Relaxed surfaces of Ni2AlGa (Fm-3m)

Miller indices refer to the conventional cell with roughly a = 5.7 Å. A slab's termination, or an adsorbate's site, needn't be the most stable one. Unless it was free, the lattice is the bulk crystal's, which may come from another functional.

A (110) slab (7 Al, 7 Ga and 14 Ni atoms), relaxed in r2SCAN:
28
Lattice="4.0569 0 0 0 5.7373 0 0 0 26.1506" pbc="T T F"
Ga 0 2.869 6.849
Al 0 0 6.917
Ni 2.028 1.452 7.095
Ni 2.028 4.285 7.095
Ga 2.028 0 9.007
Ni 0 1.438 9.045
Al 2.028 2.869 9.019
Ni 0 4.3 9.045
Ni 2.028 1.431 11.033
Ni 2.028 4.307 11.033
Al 0 0 11.055
Ga 0 2.869 11.056
Ga 2.028 0 13.075
Ni 0 1.436 13.075
Al 2.028 2.869 13.075
Ni 0 4.302 13.075
Al 0 0 15.095
Ni 2.028 1.431 15.117
Ga 0 2.869 15.094
Ni 2.028 4.307 15.117
Ga 2.028 0 17.144
Ni 0 1.438 17.105
Al 2.028 2.869 17.132
Ni 0 4.3 17.105
Ni 2.028 1.452 19.056
Ni 2.028 4.285 19.056
Al 0 0 19.233
Ga 0 2.869 19.301

A (331) slab (16 Al, 16 Ga and 32 Ni atoms), relaxed in r2SCAN:
64
Lattice="4.0569 0 0 0 17.6835 0 0 0 24.5098" pbc="T T F"
Al 0 17.589 7.135
Ga 0 14.82 7.52
Ni 2.028 16.189 7.515
Ga 2.028 6.001 7.553
Ni 0 7.247 7.601
Ni 0 4.667 8.095
Ni 2.028 13.538 8.103
Al 2.028 3.254 8.167
Al 0 12.118 8.227
Ni 0 1.932 8.632
Ni 2.028 10.795 8.724
Ga 2.028 0.52 8.838
Ga 0 9.354 8.753
Ni 2.028 7.989 9.2
Ni 0 16.745 9.404
Al 0 6.507 9.711
Al 2.028 15.348 9.691
Ni 2.028 5.095 9.978
Ni 0 13.955 9.994
Ga 0 3.732 10.29
Ga 2.028 12.57 10.297
Ni 2.028 2.318 10.556
Ni 0 11.136 10.607
Al 0 0.942 10.914
Al 2.028 9.753 10.913
Ni 0 8.403 11.248
Ni 2.028 17.224 11.264
Ga 2.028 7.005 11.556
Ga 0 15.809 11.648
Ni 0 5.594 11.961
Ni 2.028 14.417 11.956
Al 2.028 4.199 12.251
Al 0 13.019 12.258
Ni 2.028 11.624 12.549
Ni 0 2.801 12.554
Ga 2.028 1.409 12.862
Ga 0 10.213 12.954
Ni 0 17.678 13.246
Ni 2.028 8.815 13.262
Al 0 7.465 13.597
Al 2.028 16.276 13.596
Ni 2.028 6.082 13.902
Ni 0 14.901 13.954
Ga 0 4.648 14.213
Ga 2.028 13.487 14.22
Ni 2.028 3.263 14.516
Ni 0 12.123 14.532
Al 0 1.87 14.819
Al 2.028 10.711 14.799
Ni 2.028 0.473 15.106
Ni 0 9.23 15.31
Ga 0 16.698 15.672
Ni 0 6.423 15.786
Ga 2.028 7.864 15.757
Ni 2.028 15.286 15.878
Al 2.028 5.1 16.283
Al 0 13.964 16.343
Ni 0 3.68 16.407
Ni 2.028 12.552 16.414
Ni 2.028 9.972 16.909
Ni 0 1.029 16.995
Ga 2.028 2.398 16.99
Ga 0 11.217 16.957
Al 2.028 17.312 17.374

A (211) slab (9 Al, 9 Ga and 18 Ni atoms), relaxed in r2SCAN:
36
Lattice="4.0569 0 0 0 9.9372 0 0 0 23.3489" pbc="T T F"
Al 0 0.015 7.031
Ga 0 5.007 6.984
Ni 0 2.595 7.207
Ni 0 7.517 7.197
Ga 2.028 1.635 7.953
Al 2.028 6.602 8.015
Ni 2.028 9.072 8.13
Ni 2.028 4.102 8.15
Ni 0 0.864 9.34
Ni 0 5.819 9.347
Al 0 3.339 9.389
Ga 0 8.307 9.383
Ni 2.028 2.449 10.51
Ga 2.028 4.951 10.478
Ni 2.028 7.419 10.502
Al 2.028 9.929 10.472
Ga 0 1.656 11.674
Ni 0 4.143 11.68
Al 0 6.625 11.674
Ni 0 9.107 11.669
Ni 2.028 0.863 12.839
Ni 2.028 5.831 12.846
Al 2.028 3.321 12.877
Ga 2.028 8.299 12.871
Ni 0 2.448 14.009
Ga 0 4.942 13.966
Ni 0 7.43 14.002
Al 0 9.911 13.96
Ni 2.028 4.178 15.219
Ni 2.028 9.147 15.199
Al 2.028 6.648 15.334
Ga 2.028 1.678 15.396
Ni 0 0.717 16.142
Ni 0 5.733 16.152
Al 0 3.298 16.318
Ga 0 8.242 16.365
